Relaxed structures: Fm-3m PbS(111) on R-3m TlBiS2(0001)

2 cells of PbS(111) on 2 of TlBiS2(0001), with [10-1] along [11-20]; the film is strained by −2.5% and −2.5% in the plane and +3.0% along its normal. The learned potential PET-MAD placed the film on the substrate, for up to three pairs of terminations. DFT then relaxed up to 6 Å on each side of the interface, with the rest of the substrate held and the rest of the film rigid, and the same atoms of each slab alone.

The interface (6 Bi, 14 Pb, 26 S and 6 Tl atoms), relaxed in r2SCAN+rVV10:
52
Lattice="-2.0503 3.5511 0 -6.1508 -3.5511 0 0 0 60.48" pbc="T T F"
Tl -4.155 -0.032 7.081
S -2.12 -1.221 8.922
S -6.098 -1.146 8.976
Bi -4.119 -2.373 10.509
Bi -2.064 1.182 10.517
S -4.035 0.043 12.101
S -0.066 -0.035 12.063
Tl -6.151 -1.184 14.197
Tl -2.05 -1.184 14.197
S -4.101 -2.367 16.303
S -2.05 1.184 16.303
Bi -4.1 0 17.873
Bi 0 0 17.873
S -6.151 -1.184 19.442
S -2.05 -1.184 19.442
Tl -4.101 -2.367 21.548
Tl -2.05 1.184 21.548
S -2.091 3.524 23.647
S -4.053 0.023 23.686
Bi -6.16 -1.193 25.241
Bi -4.085 2.373 25.224
S -6.218 1.14 26.776
S -1.987 1.215 26.826
Tl -4.081 0.004 28.842
Pb -2.077 3.528 29.001
S -6.205 -1.222 30.599
S -4.028 2.401 30.733
Pb -6.128 1.187 32.441
Pb -2.037 1.183 32.418
S -4.112 -0.016 34.148
S -8.156 0.017 34.231
Pb -6.134 -1.184 35.952
Pb -4.083 2.367 35.952
S -6.134 1.183 37.72
S -2.033 1.183 37.72
Pb -8.184 0 39.488
Pb -4.083 0 39.488
S -6.134 -1.184 41.256
S -4.083 2.367 41.256
Pb -6.134 1.183 43.024
Pb -2.033 1.183 43.024
S -8.184 0 44.792
S -4.083 0 44.792
Pb -6.134 -1.184 46.56
Pb -4.083 2.367 46.56
S -6.178 1.158 48.275
S -1.973 1.216 48.404
Pb -8.178 0.003 50.101
Pb -4.047 0.024 50.124
S -4.138 2.339 51.776
S -6.004 -1.11 52.048
Pb -5.952 1.287 53.354

The slab of R-3m TlBiS2(0001) alone (6 Bi, 12 S and 6 Tl atoms), relaxed in r2SCAN+rVV10:
24
Lattice="-2.0503 3.5511 0 -6.1508 -3.5511 0 0 0 35.84" pbc="T T F"
Tl -4.155 -0.032 7.131
S -2.12 -1.221 8.972
S -6.098 -1.146 9.026
Bi -4.119 -2.373 10.559
Bi -2.064 1.182 10.568
S -0.066 -0.035 12.114
S -4.035 0.043 12.151
Tl -6.151 -1.184 14.247
Tl -2.05 -1.184 14.247
S -4.101 -2.367 16.353
S -2.05 1.184 16.353
Bi -4.1 0 17.923
Bi 0 0 17.923
S -6.151 -1.184 19.492
S -2.05 -1.184 19.492
Tl -4.101 -2.367 21.598
Tl -2.05 1.184 21.598
S -8.155 0.025 23.74
S -4.138 -0.023 23.707
Bi -6.14 -1.18 25.267
Bi -4.084 2.375 25.3
S -2.095 1.156 26.826
S -6.101 1.211 26.885
Tl -4.043 0.03 28.642

The strained slab of Fm-3m PbS(111) alone (14 Pb and 14 S atoms), relaxed in r2SCAN+rVV10:
28
Lattice="-2.0503 3.5511 0 -6.1508 -3.5511 0 0 0 38.4" pbc="T T F"
Pb -2.187 3.455 7.167
S -6.215 -1.237 8.444
S -4.049 2.381 8.696
Pb -2.069 1.157 10.336
Pb -6.129 1.179 10.386
S -4.121 -0.029 12.053
S -8.149 0.013 12.195
Pb -6.128 -1.188 13.894
Pb -4.078 2.363 13.894
S -6.128 1.179 15.662
S -2.028 1.179 15.662
Pb -8.178 -0.005 17.43
Pb -4.078 -0.005 17.43
S -6.128 -1.188 19.198
S -4.078 2.363 19.198
Pb -6.128 1.179 20.966
Pb -2.028 1.179 20.966
S -8.178 -0.005 22.734
S -4.078 -0.005 22.734
Pb -6.128 -1.188 24.502
Pb -4.078 2.363 24.502
S -6.173 1.153 26.217
S -1.968 1.211 26.347
Pb -8.173 -0.001 28.043
Pb -4.041 0.02 28.066
S -4.133 2.335 29.718
S -5.998 -1.115 29.99
Pb -5.946 1.282 31.297
